Relaxed structures from a DFT study of Sn(NMe2)4 adsorbed on fluorinated monoclinic ZrO2(-111), with 18.0 F per nm²

They can include metastable forms and reference structures, such as a clean host or a free molecule. Learned potentials proposed many of the starting structures, and made any amorphous part.

A slab (C8F48H24N4O48SnZr36), relaxed in r2SCAN+rVV10 with the first 48 atoms held:
169
Lattice="11.9703 0 0 -4.9808 11.1149 0 0 0 35" pbc="T T F"
F 9.416 1.998 5.005
F 3.769 5.708 5.004
F -1.879 9.416 5
F 6.556 1.361 5.582
F 0.907 5.067 5.582
F 7.224 8.771 5.582
F 2.499 2.95 5.812
F 8.819 6.657 5.812
F 3.168 10.36 5.813
F -0.054 2.424 5.918
F 6.268 6.127 5.92
F 0.618 9.832 5.919
F 1.662 0.015 6.116
F 7.983 3.722 6.116
F 2.332 7.427 6.116
F 10.669 0.321 6.457
F 5.018 4.027 6.457
F -0.633 7.733 6.457
Zr 9.733 2.516 6.792
Zr 4.082 6.221 6.792
Zr -1.568 9.925 6.79
O 4.276 0.652 6.855
O -1.375 4.358 6.854
O 4.945 8.062 6.856
Zr 6.382 0.217 7.083
Zr 0.731 3.923 7.081
Zr 7.05 7.628 7.082
Zr 3.832 2.529 7.253
Zr -1.818 6.235 7.253
Zr 4.502 9.94 7.253
F 8.421 0.907 7.529
F 2.77 4.612 7.528
F -2.88 8.319 7.529
Zr 0.495 0.382 7.725
Zr 6.815 4.087 7.724
Zr 1.165 7.793 7.724
F 1.828 2.098 7.913
F 8.149 5.802 7.914
F 2.499 9.507 7.915
O 5.924 2.207 7.965
O 0.273 5.912 7.965
O 6.593 9.617 7.966
O -0.662 2.122 8.224
O 5.658 5.827 8.225
O 0.008 9.533 8.225
O 8.57 3.279 8.473
O 2.92 6.984 8.473
O -2.73 10.69 8.473
O 3.827 2.97 9.216
O -1.8 6.614 9.205
O 4.529 10.393 9.178
O 6.606 0.251 9.502
O 0.99 3.92 9.541
O 7.349 7.666 9.496
O 0.241 0.275 9.799
O 6.536 4.01 9.844
O 0.889 7.697 9.845
Zr -0.065 5.697 10.136
Zr 6.233 9.418 10.107
Zr 5.494 2.057 10.166
O 4.924 7.872 10.222
Zr -0.326 2.285 10.327
Zr 6.034 6.081 10.323
O 4.216 0.472 10.368
Zr 0.375 9.782 10.369
O 9.651 1.743 10.524
O -1.355 4.106 10.519
Zr 2.962 7.253 10.535
Zr 8.585 3.576 10.557
O 4.083 5.452 10.562
O -1.585 9.164 10.595
Zr -2.71 10.96 10.554
Zr 8.379 0.165 10.676
Zr -2.871 7.57 10.732
Zr 2.789 3.881 10.82
O 8.102 5.662 11.012
O 2.434 9.346 11.013
O 1.771 1.946 11.097
O 7.25 1.974 11.354
O 1.705 5.67 11.376
O -3.997 9.393 11.394
O -1.148 6.633 11.64
O 5.141 10.286 11.626
O 4.474 2.971 11.767
O -0.342 1.349 12.287
O 6.079 6.424 12.392
O 0.512 10.19 12.442
O 8.58 3.789 12.63
O 3.422 7.612 12.572
O 2.531 0 12.761
O 8.144 0.092 12.829
O -3.193 7.379 12.876
O 2.274 3.642 12.983
F 0.89 7.567 12.97
Zr 1.381 1.73 13.179
Zr 7.774 5.552 13.175
Zr 2.282 9.277 13.151
F -0.011 5.011 13.291
Zr 5.331 11.096 13.416
Zr 7.685 2.088 13.538
F 6.334 3.845 13.511
F 5.523 1.461 13.635
Zr -1.128 6.879 13.604
F 6.366 8.866 13.564
Zr -3.427 9.299 13.723
O 9.7 1.829 13.835
Zr 4.283 3.401 13.837
Zr 1.905 5.714 13.814
O 3.995 5.378 13.872
O -1.373 8.839 13.891
Zr 4.911 7.231 14.055
Zr -0.62 10.778 14.212
F -4.62 11.034 14.18
F 4.122 9.429 14.267
F 3.138 1.746 14.498
F -2.479 5.638 14.501
F 0.142 2.409 14.783
F 6.65 6.092 14.789
F 2.701 7.378 14.838
F 1.135 9.646 14.799
F 0.257 6.583 15.09
F 7.562 1.049 15.219
F 8.376 3.376 15.206
F -2.461 10.53 15.213
F 1.985 4.596 15.384
F 8.175 8.356 15.35
F 10.306 0.258 15.633
F 4.96 3.302 15.637
Zr 10.15 2.345 15.785
F 5.064 7.642 15.915
F 4.817 0.275 15.959
F -1.381 4.053 16.593
H 1.682 2.342 16.714
H 0.895 0.149 16.829
H 6.922 2.66 17.183
H 7.601 0.428 17.333
H 0.77 3.699 17.373
N -0.192 1.806 17.538
C 1.027 2.654 17.528
H 8.005 3.996 17.584
C 0.246 0.4 17.671
N 8.878 2.061 17.72
H 6.392 10.829 17.652
C 7.72 2.981 17.854
H 4.235 11.075 17.872
C 8.412 0.681 18.017
H -0.873 5.876 18.32
H 1.587 2.54 18.464
H 9.4 5.428 18.501
H 0.822 0.251 18.591
H 7.34 2.967 18.882
H 8.048 0.611 19.047
Sn 10.481 2.519 19.042
C -1.638 5.57 19.043
N -1.274 4.375 19.794
H -1.785 6.389 19.757
H 5.781 10.627 19.758
H 0.803 4.882 19.906
C -0.038 4.577 20.544
N 10.466 1.378 20.697
C 5.483 11.044 20.718
H 4.492 10.64 20.967
H 0.248 3.669 21.081
H -0.195 5.368 21.287
H 6.19 10.674 21.472
H 9.993 3.037 21.899
C 10.05 1.951 21.964
H 9.063 1.575 22.27
H 10.763 1.688 22.757

A slab (C8F48H24N4O48SnZr36), relaxed in r2SCAN+rVV10 with the first 48 atoms held:
169
Lattice="11.9703 0 0 -4.9808 11.1149 0 0 0 35" pbc="T T F"
F 9.416 1.998 5.005
F 3.769 5.708 5.004
F -1.879 9.416 5
F 6.556 1.361 5.582
F 0.907 5.067 5.582
F 7.224 8.771 5.582
F 2.499 2.95 5.812
F 8.819 6.657 5.812
F 3.168 10.36 5.813
F -0.054 2.424 5.918
F 6.268 6.127 5.92
F 0.618 9.832 5.919
F 1.662 0.015 6.116
F 7.983 3.722 6.116
F 2.332 7.427 6.116
F 10.669 0.321 6.457
F 5.018 4.027 6.457
F -0.633 7.733 6.457
Zr 9.733 2.516 6.792
Zr 4.082 6.221 6.792
Zr -1.568 9.925 6.79
O 4.276 0.652 6.855
O -1.375 4.358 6.854
O 4.945 8.062 6.856
Zr 6.382 0.217 7.083
Zr 0.731 3.923 7.081
Zr 7.05 7.628 7.082
Zr 3.832 2.529 7.253
Zr -1.818 6.235 7.253
Zr 4.502 9.94 7.253
F 8.421 0.907 7.529
F 2.77 4.612 7.528
F -2.88 8.319 7.529
Zr 0.495 0.382 7.725
Zr 6.815 4.087 7.724
Zr 1.165 7.793 7.724
F 1.828 2.098 7.913
F 8.149 5.802 7.914
F 2.499 9.507 7.915
O 5.924 2.207 7.965
O 0.273 5.912 7.965
O 6.593 9.617 7.966
O -0.662 2.122 8.224
O 5.658 5.827 8.225
O 0.008 9.533 8.225
O 8.57 3.279 8.473
O 2.92 6.984 8.473
O -2.73 10.69 8.473
O 3.854 2.982 9.197
O -1.81 6.693 9.222
O 4.52 10.38 9.179
O 6.684 0.231 9.506
O 0.993 3.982 9.529
O 7.321 7.59 9.515
O 0.216 0.319 9.821
O 6.55 3.993 9.844
O 0.899 7.703 9.841
Zr 5.545 2.015 10.135
Zr 6.274 9.413 10.089
O 4.277 0.449 10.225
Zr -0.14 5.759 10.167
Zr -0.276 2.378 10.333
O -1.426 4.178 10.293
Zr 6.037 6.065 10.344
O 4.931 7.86 10.294
Zr 0.397 9.766 10.335
Zr 8.607 3.53 10.531
Zr 2.974 7.259 10.522
Zr -2.689 10.96 10.543
O 9.728 1.727 10.604
O 4.075 5.444 10.595
O -1.529 9.149 10.629
Zr 8.429 0.14 10.721
Zr 2.773 3.871 10.742
Zr -2.878 7.611 10.826
O 1.76 1.943 11.006
O 8.067 5.59 11.107
O 2.464 9.297 11.072
O -3.935 9.391 11.169
O 7.317 1.916 11.386
O 1.666 5.696 11.392
O 5.152 10.296 11.608
O 4.481 2.917 11.687
O -1.222 6.636 11.762
O -0.185 2.775 12.401
O 0.497 10.091 12.427
O 6.052 6.379 12.488
O 2.88 0.332 12.551
O 8.969 3.683 12.644
O 3.388 7.454 12.651
F 0.177 0.247 12.84
O 2.434 3.74 12.92
O 3.17 11.049 12.941
F 6.475 3.761 13.031
O 8.622 7.37 13.028
Zr 1.552 1.814 13.145
F 0.779 7.56 13.056
Zr 7.836 5.459 13.187
Zr 2.212 9.199 13.211
F 6.458 8.899 13.276
F 5.612 1.407 13.514
F -0.042 5.129 13.514
Zr 5.277 10.78 13.505
Zr 2.009 5.768 13.626
Zr 7.735 1.969 13.655
Zr 4.466 3.422 13.673
Zr -1.269 7.151 13.783
O 9.801 1.554 13.983
O -1.705 9.107 13.969
Zr -0.733 10.871 13.982
Zr -1.334 3.409 14.064
O 4.035 5.354 14.071
Zr 4.99 7.103 14.119
F -2.302 5.399 14.328
F 4.193 9.197 14.422
F 3.278 1.932 14.49
Zr -3.74 9.11 14.64
F 0.419 2.281 14.773
F 6.55 5.657 14.788
F 2.542 7.427 14.822
F 1.093 9.756 14.789
F -3.133 11.046 14.771
F 8.248 3.502 14.916
F 6.439 10.409 15.16
F 7.465 0.992 15.282
F 5.448 3.187 15.329
F 1.764 4.836 15.291
F -0.126 6.945 15.335
F 6.679 7.9 15.324
F -2.799 7.473 15.43
F -1.206 3.741 15.94
F -0.736 11.096 15.895
N 4.741 7.103 16.651
H 5.281 5.042 16.776
H 7.395 5.018 16.75
H 3.541 5.376 16.804
H 3.696 8.957 16.843
H 2.68 7.512 16.949
H 0.145 0.104 16.974
N -3.812 9.334 16.97
C 4.519 5.722 17.149
H 1.887 0.181 17.241
C 3.646 7.933 17.216
H -1.713 9.439 17.241
H 9.051 5.347 17.275
H -2.388 7.817 17.5
C -4.001 10.728 17.459
C 8.019 5.197 17.621
Sn 6.569 7.894 17.629
C -2.561 8.877 17.644
H 8.006 4.282 18.226
H 4.524 5.69 18.244
H 5.424 10.702 18.231
H 3.713 7.959 18.307
N 7.524 6.309 18.421
H -4.156 10.718 18.54
H -2.629 9.09 18.715
H 4.087 10.049 19.179
C 5.179 10.177 19.153
N 5.883 8.912 19.259
H -2.563 6.556 19.385
C 8.334 6.505 19.613
H 5.451 10.832 19.991
H 8.057 7.419 20.141
H 8.185 5.659 20.297
H 5.827 7.133 20.395
H 4.298 8.029 20.382
C 5.395 8.133 20.386
H 5.668 8.629 21.327

A slab (C8F48H24N4O48SnZr36), relaxed in r2SCAN+rVV10 with the first 48 atoms held:
169
Lattice="11.9703 0 0 -4.9808 11.1149 0 0 0 35" pbc="T T F"
F 9.416 1.998 5.005
F 3.769 5.708 5.004
F -1.879 9.416 5
F 6.556 1.361 5.582
F 0.907 5.067 5.582
F 7.224 8.771 5.582
F 2.499 2.95 5.812
F 8.819 6.657 5.812
F 3.168 10.36 5.813
F -0.054 2.424 5.918
F 6.268 6.127 5.92
F 0.618 9.832 5.919
F 1.662 0.015 6.116
F 7.983 3.722 6.116
F 2.332 7.427 6.116
F 10.669 0.321 6.457
F 5.018 4.027 6.457
F -0.633 7.733 6.457
Zr 9.733 2.516 6.792
Zr 4.082 6.221 6.792
Zr -1.568 9.925 6.79
O 4.276 0.652 6.855
O -1.375 4.358 6.854
O 4.945 8.062 6.856
Zr 6.382 0.217 7.083
Zr 0.731 3.923 7.081
Zr 7.05 7.628 7.082
Zr 3.832 2.529 7.253
Zr -1.818 6.235 7.253
Zr 4.502 9.94 7.253
F 8.421 0.907 7.529
F 2.77 4.612 7.528
F -2.88 8.319 7.529
Zr 0.495 0.382 7.725
Zr 6.815 4.087 7.724
Zr 1.165 7.793 7.724
F 1.828 2.098 7.913
F 8.149 5.802 7.914
F 2.499 9.507 7.915
O 5.924 2.207 7.965
O 0.273 5.912 7.965
O 6.593 9.617 7.966
O -0.662 2.122 8.224
O 5.658 5.827 8.225
O 0.008 9.533 8.225
O 8.57 3.279 8.473
O 2.92 6.984 8.473
O -2.73 10.69 8.473
O 3.826 2.969 9.216
O -1.799 6.612 9.205
O 4.531 10.391 9.179
O 6.605 0.253 9.5
O 0.989 3.921 9.544
O 7.35 7.666 9.496
O 0.24 0.275 9.8
O 6.534 4.009 9.843
O 0.888 7.696 9.845
Zr -0.065 5.697 10.137
Zr 6.233 9.42 10.111
Zr 5.492 2.058 10.165
O 4.923 7.876 10.216
Zr -0.328 2.286 10.33
Zr 6.031 6.081 10.316
O 4.216 0.472 10.372
Zr 0.376 9.782 10.368
O 9.649 1.744 10.52
O -1.357 4.106 10.52
Zr 2.961 7.258 10.535
Zr 8.584 3.575 10.562
O 4.078 5.455 10.555
O -1.584 9.162 10.594
Zr -2.709 10.959 10.552
Zr 8.381 0.164 10.671
Zr -2.872 7.57 10.729
Zr 2.788 3.883 10.82
O 8.099 5.657 11.008
O 2.429 9.349 11.01
O 1.769 1.942 11.092
O 7.246 1.975 11.357
O 1.706 5.672 11.382
O -3.996 9.392 11.394
O -1.152 6.629 11.641
O 5.16 10.302 11.636
O 4.469 2.977 11.763
O -0.355 1.368 12.295
O 6.066 6.418 12.382
O 0.517 10.19 12.446
O 8.58 3.785 12.643
O 3.447 7.65 12.561
O 8.156 0.09 12.804
O -2.452 11.108 12.759
O -3.204 7.376 12.866
O 2.266 3.636 12.98
F 0.895 7.559 12.963
Zr 1.381 1.724 13.175
Zr 7.762 5.548 13.163
Zr 2.282 9.282 13.159
F -0.024 4.997 13.287
Zr 5.322 11.108 13.433
Zr 7.67 2.07 13.537
F 6.328 3.837 13.507
F 5.494 1.462 13.616
Zr -1.137 6.867 13.604
F 6.35 8.855 13.563
Zr -3.432 9.291 13.71
Zr 4.274 3.397 13.837
Zr 1.886 5.695 13.822
O 9.687 1.835 13.874
O 3.979 5.377 13.852
O -1.38 8.826 13.876
Zr 4.903 7.224 14.039
Zr -0.622 10.766 14.209
F -4.631 11.019 14.174
F 4.116 9.459 14.305
F 3.13 1.742 14.501
F -2.519 5.646 14.493
F 0.178 2.392 14.782
F 6.64 6.087 14.778
F 2.694 7.377 14.815
F 1.108 9.606 14.801
F 7.505 0.917 15.121
F 0.262 6.574 15.08
F -2.456 10.507 15.204
F 8.307 3.304 15.286
F 8.149 8.362 15.345
F 1.996 4.569 15.389
F 4.965 3.302 15.631
F 10.337 0.333 15.713
Zr 10.181 2.442 15.79
F 5.029 7.591 15.914
F 4.811 0.271 15.956
F -1.208 4.203 16.233
H 1.537 1.217 16.479
H -4.625 11.06 16.831
C 0.842 0.835 17.225
H 6.915 1.936 17.158
H 1.096 3.539 17.153
H 4.456 9.904 17.223
H 7.775 0.419 17.408
N -0.15 1.884 17.553
H 8.004 4.058 17.569
C 7.643 1.428 17.79
N 8.93 2.172 17.781
H 5.875 9.03 17.801
C 0.592 3.086 18.008
H 1.434 0.56 18.105
C 4.904 9.441 18.099
C 8.659 3.55 18.28
H -0.081 3.826 18.437
H 9.58 4.122 18.378
H 4.266 8.601 18.394
H 7.25 1.378 18.811
H 1.349 2.813 18.75
Sn 10.401 1.209 18.943
N 4.997 10.38 19.213
H 8.159 3.516 19.252
H 6.547 9.312 20.227
C 5.562 9.765 20.405
N 10.502 2.191 20.712
H 4.891 8.969 20.749
H 0.631 2.323 20.782
H 8.425 1.987 21.015
H 5.657 10.493 21.213
C -0.222 2.235 21.456
C 9.351 2.052 21.59
H -0.065 1.351 22.093
H -0.216 3.115 22.11
H 9.403 1.165 22.241
H 9.276 2.933 22.24

A slab (C8F48H24N4O48SnZr36), relaxed in r2SCAN+rVV10 with the first 48 atoms held:
169
Lattice="11.9703 0 0 -4.9808 11.1149 0 0 0 35" pbc="T T F"
F 9.416 1.998 5.005
F 3.769 5.708 5.004
F -1.879 9.416 5
F 6.556 1.361 5.582
F 0.907 5.067 5.582
F 7.224 8.771 5.582
F 2.499 2.95 5.812
F 8.819 6.657 5.812
F 3.168 10.36 5.813
F -0.054 2.424 5.918
F 6.268 6.127 5.92
F 0.618 9.832 5.919
F 1.662 0.015 6.116
F 7.983 3.722 6.116
F 2.332 7.427 6.116
F 10.669 0.321 6.457
F 5.018 4.027 6.457
F -0.633 7.733 6.457
Zr 9.733 2.516 6.792
Zr 4.082 6.221 6.792
Zr -1.568 9.925 6.79
O 4.276 0.652 6.855
O -1.375 4.358 6.854
O 4.945 8.062 6.856
Zr 6.382 0.217 7.083
Zr 0.731 3.923 7.081
Zr 7.05 7.628 7.082
Zr 3.832 2.529 7.253
Zr -1.818 6.235 7.253
Zr 4.502 9.94 7.253
F 8.421 0.907 7.529
F 2.77 4.612 7.528
F -2.88 8.319 7.529
Zr 0.495 0.382 7.725
Zr 6.815 4.087 7.724
Zr 1.165 7.793 7.724
F 1.828 2.098 7.913
F 8.149 5.802 7.914
F 2.499 9.507 7.915
O 5.924 2.207 7.965
O 0.273 5.912 7.965
O 6.593 9.617 7.966
O -0.662 2.122 8.224
O 5.658 5.827 8.225
O 0.008 9.533 8.225
O 8.57 3.279 8.473
O 2.92 6.984 8.473
O -2.73 10.69 8.473
O 3.83 2.96 9.23
O -1.785 6.665 9.194
O 4.53 10.401 9.177
O 6.634 0.259 9.501
O 1.018 3.931 9.546
O 7.335 7.66 9.49
O 0.221 0.296 9.829
O 6.546 4.002 9.848
O 0.888 7.688 9.842
Zr 6.218 9.42 10.106
Zr 5.528 2.052 10.16
Zr -0.069 5.72 10.151
O 4.92 7.86 10.227
O 4.238 0.477 10.343
Zr -0.268 2.353 10.285
O -1.388 4.16 10.342
Zr 6.03 6.071 10.327
Zr 0.38 9.778 10.322
Zr 2.965 7.227 10.544
O 9.726 1.744 10.599
Zr 8.614 3.574 10.56
O 4.077 5.426 10.58
O -1.58 9.167 10.592
Zr -2.702 10.995 10.563
Zr 8.411 0.164 10.698
Zr -2.867 7.582 10.714
Zr 2.781 3.839 10.863
O 8.097 5.661 11.016
O 2.421 9.328 10.996
O 1.752 1.889 11.123
O 7.294 1.958 11.375
O 1.698 5.647 11.397
O -4.005 9.376 11.363
O 5.115 10.273 11.637
O -1.174 6.639 11.668
O 4.514 2.953 11.781
F -0.246 2.64 12.341
O 6.061 6.388 12.411
O 0.473 10.119 12.4
O 8.657 3.794 12.64
O 3.465 7.648 12.579
O -2.34 11.054 12.723
O 3.087 11.114 12.849
O -3.225 7.421 12.87
F 0.061 0.114 12.988
F 0.842 7.539 12.992
O 2.327 3.639 13.063
Zr 2.196 9.201 13.137
Zr 7.801 5.56 13.161
Zr 1.361 1.774 13.442
F -0.083 5.069 13.351
Zr 7.817 2.075 13.579
F 6.427 3.833 13.575
Zr -1.189 6.966 13.64
Zr -3.544 9.412 13.596
Zr 5.054 10.8 13.576
F 5.641 1.431 13.673
F 6.242 8.904 13.658
O 9.811 1.619 13.785
Zr 4.369 3.393 13.821
Zr 1.813 5.62 13.924
O 3.964 5.34 13.954
O -1.513 8.942 14.019
Zr -0.65 10.801 14.04
Zr 4.869 7.134 14.092
F 3.27 1.709 14.427
F -2.504 5.69 14.526
F 3.901 9.342 14.484
F 6.681 6.113 14.787
F 2.614 7.302 14.832
F 1.113 9.742 14.777
O 0.254 2.328 14.883
F -3.427 11.07 14.88
F 0.159 6.638 15.14
F 7.664 0.962 15.215
F 8.616 3.248 15.193
F 8.134 8.532 15.284
F 1.887 4.61 15.531
F 10.618 0.039 15.576
F 4.992 3.229 15.639
Zr 10.452 2.2 15.79
F -0.74 10.991 15.937
F 4.999 7.547 15.951
F -1.316 3.85 16.8
H 1.919 2.011 16.868
H -3.977 10.987 17.029
H 7.171 2.445 17.137
H 7.723 0.169 17.239
H 1.035 3.45 17.378
N -0.008 1.62 17.628
C 1.241 2.412 17.624
N 9.072 1.713 17.724
H 8.281 3.686 17.741
H 4.343 10.714 17.701
C 0.356 0.201 17.842
H 6.463 10.677 17.842
C 8.555 0.339 17.922
C 7.939 2.66 17.881
H 1.749 2.351 18.594
H -1.548 5.7 18.58
H 0.064 4.994 18.694
H 0.889 0.071 18.79
H 8.197 0.195 18.947
H 7.488 2.561 18.877
Sn 10.6 2.233 19.103
C -0.829 5.237 19.266
H 5.2 10.321 19.746
N -1.359 4.062 19.944
H -0.554 5.977 20.027
H 8.627 4.841 20.142
N 10.58 1.036 20.724
C 9.432 4.385 20.737
C 5.517 10.704 20.713
H 6.485 10.241 20.955
H 9.033 3.493 21.226
H -2.262 5.099 21.522
H 4.791 10.356 21.46
C 11.032 1.543 22.006
H -0.788 2.622 21.968
H 0.012 1.078 22.306
H 10.297 1.323 22.792

A slab (F48O48Zr36), relaxed in r2SCAN+rVV10 with the first 48 atoms held:
132
Lattice="11.9703 0 0 -4.9808 11.1149 0 0 0 28" pbc="T T F"
F 9.416 1.998 5.005
F 3.769 5.708 5.004
F -1.879 9.416 5
F 6.556 1.361 5.582
F 0.907 5.067 5.582
F 7.224 8.771 5.582
F 2.499 2.95 5.812
F 8.819 6.657 5.812
F 3.168 10.36 5.813
F -0.054 2.424 5.918
F 6.268 6.127 5.92
F 0.618 9.832 5.919
F 1.662 0.015 6.116
F 7.983 3.722 6.116
F 2.332 7.427 6.116
F 10.669 0.321 6.457
F 5.018 4.027 6.457
F -0.633 7.733 6.457
Zr 9.733 2.516 6.792
Zr 4.082 6.221 6.792
Zr -1.568 9.925 6.79
O 4.276 0.652 6.855
O -1.375 4.358 6.854
O 4.945 8.062 6.856
Zr 6.382 0.217 7.083
Zr 0.731 3.923 7.081
Zr 7.05 7.628 7.082
Zr 3.832 2.529 7.253
Zr -1.818 6.235 7.253
Zr 4.502 9.94 7.253
F 8.421 0.907 7.529
F 2.77 4.612 7.528
F -2.88 8.319 7.529
Zr 0.495 0.382 7.725
Zr 6.815 4.087 7.724
Zr 1.165 7.793 7.724
F 1.828 2.098 7.913
F 8.149 5.802 7.914
F 2.499 9.507 7.915
O 5.924 2.207 7.965
O 0.273 5.912 7.965
O 6.593 9.617 7.966
O -0.662 2.122 8.224
O 5.658 5.827 8.225
O 0.008 9.533 8.225
O 8.57 3.279 8.473
O 2.92 6.984 8.473
O -2.73 10.69 8.473
O 3.827 2.97 9.224
O -1.798 6.614 9.201
O 4.527 10.4 9.177
O 6.605 0.26 9.505
O 0.993 3.914 9.546
O 7.351 7.663 9.485
O 0.24 0.278 9.798
O 6.539 4.007 9.844
O 0.889 7.696 9.846
Zr -0.056 5.698 10.135
Zr 6.237 9.41 10.093
Zr 5.487 2.057 10.169
O 4.929 7.868 10.204
Zr -0.322 2.284 10.328
Zr 6.036 6.077 10.322
O 4.211 0.474 10.364
Zr 0.37 9.783 10.374
O 9.652 1.741 10.528
Zr 8.594 3.581 10.542
O -1.353 4.105 10.517
Zr 2.966 7.249 10.541
O 4.089 5.444 10.572
O -1.589 9.17 10.602
Zr -2.718 10.969 10.566
Zr 8.369 0.161 10.676
Zr -2.87 7.575 10.724
Zr 2.787 3.875 10.84
O 8.109 5.662 11.009
O 2.429 9.352 11.005
O 1.769 1.953 11.12
O 7.254 1.974 11.365
O 1.71 5.662 11.373
O -4.008 9.392 11.379
O -1.145 6.636 11.629
O 5.12 10.276 11.613
O 4.482 2.948 11.79
O -0.319 1.316 12.281
O 6.087 6.422 12.389
O 0.508 10.194 12.44
O 3.466 7.652 12.544
O 8.57 3.788 12.621
O 2.504 0.008 12.76
O 8.119 0.09 12.862
O -3.186 7.39 12.864
O 2.262 3.625 13.012
F 0.902 7.555 12.963
Zr 1.363 1.724 13.22
Zr 7.78 5.572 13.178
Zr 2.28 9.262 13.151
F -0.024 4.997 13.278
Zr 5.34 11.057 13.384
Zr 7.715 2.111 13.497
F 6.349 3.853 13.516
F 6.363 8.88 13.55
Zr -1.115 6.9 13.588
F 5.646 1.449 13.735
O 9.711 1.82 13.709
Zr -3.427 9.303 13.741
Zr 4.3 3.405 13.861
O 3.971 5.375 13.874
Zr 1.875 5.664 13.878
O -1.366 8.849 13.887
Zr 4.902 7.226 14.054
Zr -0.617 10.779 14.233
F -4.629 11.037 14.198
F 4.123 9.438 14.272
F 3.189 1.719 14.466
F -2.45 5.661 14.491
F 6.652 6.098 14.778
F 2.687 7.382 14.797
F 1.16 9.67 14.798
F -0.029 2.395 14.878
F 0.255 6.561 15.086
F 8.484 3.516 15.18
F -2.462 10.529 15.207
F 8.182 8.321 15.331
F 7.997 1.243 15.447
F 1.952 4.533 15.417
F 4.986 3.315 15.634
F 10.353 0.247 15.663
Zr 9.959 2.205 15.727
F 5.045 7.636 15.897
F 4.833 0.269 15.96
F 10.442 2.996 17.379
